Relaxed structures: C2/m Pt3Si(10-1) on Cmce BaB2Se6(001)

2 cells of Pt3Si(10-1) on 2 of BaB2Se6(001), with [010] along [010]; the film is strained by +0.4% and −1.9% in the plane and +0.9% along its normal. The learned potential PET-MAD placed the film on the substrate, for up to three pairs of terminations. DFT then relaxed up to 6 Å on each side of the interface, with the rest of the substrate held and the rest of the film rigid, and the same atoms of each slab alone.

The interface (16 B, 8 Ba, 60 Pt, 48 Se and 20 Si atoms), relaxed in r2SCAN+rVV10:
152
Lattice="-4.3375 6.3585 0 -9.3212 -6.3585 0 0 0 46.08" pbc="T T F"
Se -5.186 -2.417 6.681
Se -2.694 3.942 6.681
Se -8.896 -3.186 7.041
Se -9.944 0.757 7.047
Se -3.114 0.757 7.047
Se -6.405 3.172 7.041
B -5.754 -3.843 8.05
B -10.48 -2.409 8.048
B -3.65 -2.409 8.048
B -3.262 2.515 8.05
Ba -6.852 0.021 8.416
Ba -0.023 0.021 8.416
Se -7.522 -3.446 8.97
Se -10.211 -0.619 8.973
Se -3.382 -0.619 8.973
Se -5.031 2.913 8.97
Se -8.679 2.708 9.577
Se -1.85 2.708 9.577
Se -6.39 -0.644 11.808
Se -3.898 5.715 11.808
Se -8.173 -3.853 12.272
Se -9.581 -0.155 12.272
Se -2.752 -0.155 12.272
Se -5.681 2.506 12.272
B -8.262 -5.636 13.246
Ba -4.661 -3.179 13.246
B -7.888 -0.722 13.246
B -1.059 -0.723 13.246
B -5.77 0.723 13.246
Ba -2.169 3.179 13.246
Se -7.978 -2.506 14.22
Se -10.907 0.155 14.22
Se -4.077 0.155 14.22
Se -5.486 3.853 14.22
Se -7.269 0.644 14.685
Se -0.439 0.644 14.685
Se -5.1 -2.535 16.957
Se -2.608 3.823 16.957
Se -8.738 -3.025 17.421
Se -10.146 0.674 17.421
Se -3.317 0.673 17.421
Se -6.246 3.334 17.421
B -5.72 -3.902 18.395
B -10.431 -2.457 18.395
B -3.602 -2.457 18.395
Ba -6.829 0 18.395
Ba 0 0 18.395
B -3.228 2.457 18.395
Se -7.413 -3.334 19.37
Se -10.342 -0.673 19.37
Se -3.512 -0.673 19.37
Se -4.921 3.025 19.37
Se -8.559 2.535 19.834
Se -1.73 2.535 19.834
Se -4.145 5.91 22.026
Se -7.967 -3.611 22.512
Se -6.414 -0.518 22.486
Se -4.874 2.435 22.649
Se -9.352 0.018 22.848
Se -3.038 -0.971 22.922
Ba -11.072 -2.853 22.998
B -8.486 -5.301 23.292
B -5.497 5.564 23.564
B -5.481 0.853 23.725
Ba -5.215 -3.213 24.025
B -7.788 -0.414 24.062
Se -11.215 0.032 24.432
Se -0.769 0.953 24.6
Se -4.715 3.94 24.6
Se -4.141 -0.121 24.946
Se -7.052 1.328 24.959
Se -7.898 -1.895 25.457
Si -10.539 0.272 26.733
Si -5.684 3.474 26.782
Pt -5.775 -1.369 26.852
Pt -1.231 1.787 26.981
Pt -6.366 1.265 27.421
Pt -8.572 -0.647 27.538
Pt -6.069 -3.968 27.64
Pt -11.039 -1.937 27.585
Pt -3.732 2.532 27.599
Pt -1.454 -0.791 27.701
Pt -12.625 0.447 27.728
Pt -7.883 3.64 27.662
Pt -8.645 -3.238 28.542
Pt -4.011 -0.043 28.513
Si -8.413 1.533 28.705
Si -3.787 4.667 28.719
Si -5.948 -1.394 29.158
Si -1.271 1.827 29.275
Pt -10.415 0.241 29.53
Pt -5.787 3.397 29.563
Pt -8.053 -1.092 30.301
Pt -5.983 0.785 30.261
Pt -8.572 -5.291 30.408
Pt -6.465 -3.392 30.372
Pt -10.577 -2.377 30.367
Pt -3.942 -2.108 30.375
Pt -1.817 -0.229 30.381
Pt -3.417 2.064 30.36
Pt -8.437 1.604 31.092
Pt -3.775 4.785 31.084
Si -8.58 -3.126 31.501
Si -3.972 0.033 31.483
Si -10.412 0.274 31.888
Si -5.745 3.457 31.903
Pt -10.573 -4.497 32.248
Pt -5.913 -1.318 32.248
Pt -6.033 -3.949 33.047
Pt -10.942 -1.797 33.042
Pt -1.373 -0.769 33.047
Pt -8.422 -0.484 33.044
Pt -12.511 0.545 33.043
Pt -6.282 1.383 33.042
Pt -3.762 2.695 33.044
Pt -7.85 3.724 33.043
Pt -8.546 -3.115 33.84
Pt -3.886 0.064 33.84
Si -8.375 1.658 34.21
Si -3.714 4.837 34.21
Si -10.552 -4.482 34.587
Si -5.891 -1.303 34.587
Pt -10.354 0.311 35.015
Pt -5.694 3.49 35.015
Pt -8.554 -5.253 35.706
Pt -10.54 -2.341 35.708
Pt -3.894 -2.073 35.706
Pt -5.879 0.838 35.708
Pt -6.411 -3.35 35.758
Pt -7.986 -1.041 35.758
Pt -1.75 -0.17 35.758
Pt -3.325 2.138 35.758
Pt -8.356 1.674 36.545
Pt -3.695 4.854 36.545
Si -8.567 -3.131 36.828
Si -3.907 0.048 36.828
Si -10.326 0.326 37.391
Si -5.665 3.506 37.391
Pt -10.483 -4.437 37.615
Pt -5.823 -1.258 37.615
Pt -10.825 -1.761 38.449
Pt -12.455 0.624 38.446
Pt -6.164 1.418 38.449
Pt -7.794 3.804 38.446
Pt -5.969 -3.901 38.502
Pt -1.308 -0.721 38.502
Pt -8.334 -0.433 38.504
Pt -3.674 2.746 38.504
Pt -8.435 -3.042 39.036
Pt -3.775 0.137 39.036
Si -8.301 1.709 39.417
Si -3.64 4.888 39.417

The strained slab of C2/m Pt3Si(10-1) alone (60 Pt and 20 Si atoms), relaxed in r2SCAN+rVV10:
80
Lattice="-4.3375 6.3585 0 -9.3212 -6.3585 0 0 0 25.92" pbc="T T F"
Si -10.572 0.163 6.596
Si -5.911 3.342 6.596
Pt -6.056 -1.416 7.007
Pt -1.396 1.763 7.007
Pt -6.196 -4.044 7.492
Pt -1.535 -0.865 7.492
Pt -8.554 -0.587 7.491
Pt -3.893 2.592 7.491
Pt -11.084 -1.934 7.566
Pt -12.71 0.45 7.567
Pt -6.424 1.246 7.566
Pt -8.05 3.629 7.567
Pt -8.693 -3.215 8.347
Pt -4.032 -0.035 8.347
Si -8.55 1.541 8.626
Si -3.889 4.721 8.626
Si -5.938 -1.336 9.231
Si -1.278 1.843 9.231
Pt -10.506 0.207 9.466
Pt -5.845 3.386 9.466
Pt -6.516 -3.43 10.236
Pt -8.1 -1.11 10.234
Pt -1.855 -0.251 10.236
Pt -3.439 2.069 10.234
Pt -8.62 -5.301 10.292
Pt -10.609 -2.386 10.29
Pt -3.959 -2.122 10.292
Pt -5.949 0.793 10.29
Pt -8.485 1.586 11
Pt -3.824 4.765 11
Si -8.603 -3.153 11.416
Si -3.943 0.026 11.416
Si -10.444 0.25 11.815
Si -5.784 3.429 11.815
Pt -5.951 -1.343 12.163
Pt -1.291 1.837 12.163
Pt -6.072 -3.974 12.963
Pt -10.981 -1.822 12.957
Pt -1.411 -0.794 12.963
Pt -8.461 -0.509 12.96
Pt -12.55 0.52 12.959
Pt -6.32 1.358 12.957
Pt -3.8 2.67 12.96
Pt -7.889 3.699 12.959
Pt -8.585 -3.14 13.756
Pt -3.924 0.039 13.756
Si -8.413 1.633 14.125
Si -3.753 4.812 14.125
Si -5.93 -1.328 14.503
Si -1.269 1.851 14.503
Pt -10.393 0.286 14.93
Pt -5.732 3.465 14.93
Pt -8.593 -5.278 15.621
Pt -10.579 -2.366 15.624
Pt -3.932 -2.098 15.621
Pt -5.918 0.813 15.624
Pt -6.45 -3.374 15.673
Pt -8.024 -1.066 15.673
Pt -1.789 -0.195 15.673
Pt -3.364 2.114 15.673
Pt -8.394 1.649 16.461
Pt -3.734 4.829 16.461
Si -8.606 -3.156 16.743
Si -3.945 0.023 16.743
Si -10.364 0.301 17.306
Si -5.704 3.481 17.306
Pt -10.522 -4.462 17.53
Pt -5.861 -1.283 17.53
Pt -6.008 -3.925 18.417
Pt -10.863 -1.786 18.364
Pt -1.347 -0.746 18.417
Pt -8.373 -0.458 18.419
Pt -12.493 0.6 18.361
Pt -6.203 1.393 18.364
Pt -3.712 2.721 18.419
Pt -7.833 3.779 18.361
Pt -8.474 -3.067 18.951
Pt -3.813 0.112 18.951
Si -8.339 1.684 19.333
Si -3.679 4.863 19.333
